Relaxed structures from a DFT study of the reaction SiH2Cl* → SiH2* + Cl* (decomposition of an adsorbed fragment; the group's Cl moves to a surface Si atom that is three or more bonds from its site, and its Si atom bonds to a surface Si atom that is two bonds from its site) at the two atoms of one dimer (Si-SiH2Cl and Si-Cl) on otherwise clean Si(001)-2×1, with one P atom just under the site

They can include metastable forms and reference structures, such as a clean host or a free molecule. Learned potentials proposed many of the starting structures, and made any amorphous part.

A slab (Cl2H34PSi112, net moment 1 μB), relaxed in r2SCAN+rVV10 with the first 64 atoms held:
149
Lattice="15.3748 0 0 0 15.3748 0 0 0 25" pbc="T T F"
H 1.922 0.789 6
H 5.766 0.789 6
H 9.609 0.789 6
H 13.453 0.789 6
H 1.922 3.055 6
H 5.766 3.055 6
H 9.609 3.055 6
H 13.453 3.055 6
H 1.922 4.633 6
H 5.766 4.633 6
H 9.609 4.633 6
H 13.453 4.633 6
H 1.922 6.899 6
H 5.766 6.899 6
H 9.609 6.899 6
H 13.453 6.899 6
H 1.922 8.476 6
H 5.766 8.476 6
H 9.609 8.476 6
H 13.453 8.476 6
H 1.922 10.742 6
H 5.766 10.742 6
H 9.609 10.742 6
H 13.453 10.742 6
H 1.922 12.32 6
H 5.766 12.32 6
H 9.609 12.32 6
H 13.453 12.32 6
H 1.922 14.586 6
H 5.766 14.586 6
H 9.609 14.586 6
H 13.453 14.586 6
Si 1.922 1.922 6.968
Si 5.766 1.922 6.968
Si 9.609 1.922 6.968
Si 13.453 1.922 6.968
Si 1.922 5.766 6.968
Si 5.766 5.766 6.968
Si 9.609 5.766 6.968
Si 13.453 5.766 6.968
Si 1.922 9.609 6.968
Si 5.766 9.609 6.968
Si 9.609 9.609 6.968
Si 13.453 9.609 6.968
Si 1.922 13.453 6.968
Si 5.766 13.453 6.968
Si 9.609 13.453 6.968
Si 13.453 13.453 6.968
Si 0 1.922 8.327
Si 3.844 1.922 8.327
Si 7.687 1.922 8.327
Si 11.531 1.922 8.327
Si 0 5.766 8.327
Si 3.844 5.766 8.327
Si 7.687 5.766 8.327
Si 11.531 5.766 8.327
Si 0 9.609 8.327
Si 3.844 9.609 8.327
Si 7.687 9.609 8.327
Si 11.531 9.609 8.327
Si 0 13.453 8.327
Si 3.844 13.453 8.327
Si 7.687 13.453 8.327
Si 11.531 13.453 8.327
Si 15.337 0 9.695
Si 7.639 3.846 9.69
Si 15.315 3.844 9.683
Si 3.871 3.851 9.698
Si 11.533 3.854 9.704
Si 3.892 7.678 9.667
Si 7.665 7.687 9.664
Si 11.601 7.671 9.673
Si 15.361 7.684 9.684
Si 3.854 11.539 9.674
Si 7.635 11.532 9.673
Si 11.581 11.545 9.66
Si 15.322 11.534 9.676
Si 3.904 15.372 9.689
Si 7.672 15.372 9.7
Si 11.553 15.367 9.716
Si 1.941 0.002 10.938
Si 1.895 3.845 10.946
Si 1.955 7.687 10.943
Si 9.631 7.661 10.905
Si 1.895 11.535 10.943
Si 9.618 11.572 10.887
Si 9.567 3.845 10.997
Si 9.6 15.357 11.026
Si 13.428 3.832 11.14
Si 5.781 7.682 11.099
Si 13.484 7.676 11.135
Si 13.445 11.54 11.13
Si 5.732 11.558 11.109
Si 13.454 -0.001 11.166
Si 5.764 3.836 11.161
Si 5.795 15.373 11.153
Si 9.726 9.624 12.097
Si 1.918 1.921 12.271
Si 9.597 1.923 12.334
Si 1.947 5.768 12.274
Si 9.576 5.797 12.304
Si 1.942 9.61 12.267
Si 9.57 13.4 12.337
Si 1.907 13.458 12.269
Si 5.727 9.617 12.448
Si 13.456 5.754 12.539
Si 13.498 9.608 12.517
Si 5.776 1.914 12.57
Si 13.428 1.928 12.577
Si 5.799 5.789 12.551
Si 5.758 13.444 12.571
Si 13.429 13.44 12.569
Si 7.859 9.618 13.417
Si 11.451 9.606 13.7
Si 3.737 1.81 13.801
Si 11.396 1.898 13.84
Si 0.1 2.027 13.803
Si 7.781 2.079 13.845
Si 0.116 5.653 13.808
Si 11.408 5.738 13.779
P 7.809 5.794 13.81
Si 3.769 5.876 13.827
Si 3.761 9.505 13.8
Si 0.128 9.712 13.8
Si 0.094 13.339 13.81
Si 11.385 13.462 13.819
Si 3.723 13.568 13.799
Si 7.747 13.331 13.903
Si 2.871 3.841 14.543
Si 1.002 7.681 14.539
Si 2.861 11.532 14.529
Si 0.981 15.371 14.54
Si 8.644 0.029 14.588
Si 10.628 3.852 14.909
Si 10.782 7.699 14.905
Si 8.386 7.857 14.855
Si 8.406 11.264 15.004
Si 10.805 11.477 14.959
Si 10.866 15.36 15.129
Si 3.207 0.002 15.267
Si 0.646 3.839 15.261
Si 8.235 3.967 15.294
Si 3.232 7.698 15.27
Si 0.641 11.524 15.261
H 6.123 9.521 16.31
Si 7.608 9.495 16.453
Cl 11.448 7.71 16.871
Cl 11.575 11.445 16.887
H 7.953 9.427 17.9
